Relaxed crystal structures

Ba3Ag2Ge2Te (R-3m), relaxed in r2SCAN:
{"group": "R-3m", "cell": {"a": 4.642, "c": 41.481}, "sites": [["Ba", "3a", 0, 0, 0], ["Ba", "6c", 0, 0, 0.1142], ["Ag", "6c", 0, 0, 0.3906], ["Ge", "6c", 0, 0, 0.7234], ["Te", "3b", 0, 0, 0.5]]}

Ba3Ag2Ge2Te (R-3m), relaxed in PBEsol:
{"group": "R-3m", "cell": {"a": 4.544, "c": 41.393}, "sites": [["Ba", "3a", 0, 0, 0], ["Ba", "6c", 0, 0, 0.1146], ["Ag", "6c", 0, 0, 0.391], ["Ge", "6c", 0, 0, 0.7236], ["Te", "3b", 0, 0, 0.5]]}

NaAl2Ge (Cmcm), relaxed in r2SCAN:
{"group": "Cmcm", "cell": {"a": 3.942, "b": 19.45, "c": 4.115}, "sites": [["Na", "4c", 0, 0.6973, 0.25], ["Al", "4c", 0, 0.0567, 0.25], ["Al", "4c", 0, 0.452, 0.25], ["Ge", "4c", 0, 0.8607, 0.25]]}

NaAl2Ge (P4/nmm), relaxed in r2SCAN:
{"group": "P4/nmm", "origin": 1, "cell": {"a": 4.055, "c": 19.13}, "sites": [["Al", "2a", 0, 0, 0], ["Ge", "2c", 0, 0.5, 0.0839], ["Na", "2c", 0, 0.5, 0.857], ["Na", "2c", 0, 0.5, 0.2514], ["Ge", "2c", 0, 0.5, 0.6943], ["Al", "4f", 0, 0, 0.3934], ["Al", "2c", 0, 0.5, 0.4944]]}

KAl2Ge (P4/nmm), relaxed in r2SCAN:
{"group": "P4/nmm", "origin": 1, "cell": {"a": 4.145, "c": 21.405}, "sites": [["Al", "2a", 0, 0, 0], ["Ge", "2c", 0, 0.5, 0.073], ["K", "2c", 0, 0.5, 0.8595], ["K", "2c", 0, 0.5, 0.2628], ["Ge", "2c", 0, 0.5, 0.6711], ["Al", "4f", 0, 0, 0.4056], ["Al", "2c", 0, 0.5, 0.4948]]}

KNaAl4Ge2 (P4/nmm), relaxed in r2SCAN:
{"group": "P4/nmm", "origin": 1, "cell": {"a": 4.083, "c": 20.909}, "sites": [["Al", "2a", 0, 0, 0], ["Ge", "2c", 0, 0.5, 0.076], ["K", "2c", 0, 0.5, 0.8493], ["Na", "2c", 0, 0.5, 0.278], ["Ge", "2c", 0, 0.5, 0.6779], ["Al", "4f", 0, 0, 0.4033], ["Al", "2c", 0, 0.5, 0.4951]]}

NaAl2Ge (I4/mmm), relaxed in r2SCAN:
{"group": "I4/mmm", "cell": {"a": 4.07, "c": 38.093}, "sites": [["Al", "2a", 0, 0, 0], ["Al", "2b", 0, 0, 0.5], ["Al", "8g", 0, 0.5, 0.0524], ["Ge", "4e", 0, 0, 0.0963], ["Na", "4e", 0, 0, 0.3758], ["Na", "4e", 0, 0, 0.1788], ["Ge", "4e", 0, 0, 0.292], ["Al", "4d", 0, 0.5, 0.25]]}

Sr3Ag2Ge2Te (P63/mmc), relaxed in r2SCAN:
{"group": "P6_3/mmc", "cell": {"a": 4.744, "c": 22.741}, "sites": [["Te", "2a", 0, 0, 0], ["Sr", "4f", "1/3", "2/3", 0.0855], ["Sr", "2c", "1/3", "2/3", 0.25], ["Ag", "4e", 0, 0, 0.17], ["Ge", "4f", "2/3", "1/3", 0.1812]]}

Ba3Ag2Ge2Te (R-3m), relaxed in r2SCAN:
{"group": "R-3m", "cell": {"a": 4.912, "c": 72.375}, "sites": [["Ba", "3a", 0, 0, 0], ["Ba", "6c", 0, 0, 0.0546], ["Ba", "6c", 0, 0, 0.1094], ["Ba", "3b", 0, 0, 0.5], ["Ag", "6c", 0, 0, 0.6949], ["Ag", "6c", 0, 0, 0.7475], ["Ge", "6c", 0, 0, 0.365], ["Ge", "6c", 0, 0, 0.4107], ["Te", "6c", 0, 0, 0.8047]]}

Li3Ba4Ge3As2 (Pmm2), relaxed in PBEsol:
{"group": "Pmm2", "cell": {"a": 4.462, "b": 4.66, "c": 15.359}, "sites": [["Ge", "1a", 0, 0, 0], ["Ge", "1c", 0.5, 0, 0.0882], ["Ge", "1c", 0.5, 0, 0.2484], ["Li", "1a", 0, 0, 0.3315], ["As", "1a", 0, 0, 0.4988], ["Li", "1c", 0.5, 0, 0.5826], ["As", "1c", 0.5, 0, 0.7502], ["Li", "1a", 0, 0, 0.8293], ["Ba", "1b", 0, 0.5, 0.1629], ["Ba", "1d", 0.5, 0.5, 0.4167], ["Ba", "1b", 0, 0.5, 0.6654], ["Ba", "1d", 0.5, 0.5, 0.9187]]}

Li3Ba4Ge3As2 (Pmm2), relaxed in r2SCAN:
{"group": "Pmm2", "cell": {"a": 4.509, "b": 4.745, "c": 15.509}, "sites": [["Ge", "1a", 0, 0, 0], ["Ge", "1c", 0.5, 0, 0.0891], ["Ge", "1c", 0.5, 0, 0.2477], ["Li", "1a", 0, 0, 0.3302], ["As", "1a", 0, 0, 0.4985], ["Li", "1c", 0.5, 0, 0.5821], ["As", "1c", 0.5, 0, 0.7502], ["Li", "1a", 0, 0, 0.8286], ["Ba", "1b", 0, 0.5, 0.163], ["Ba", "1d", 0.5, 0.5, 0.416], ["Ba", "1b", 0, 0.5, 0.6655], ["Ba", "1d", 0.5, 0.5, 0.9195]]}
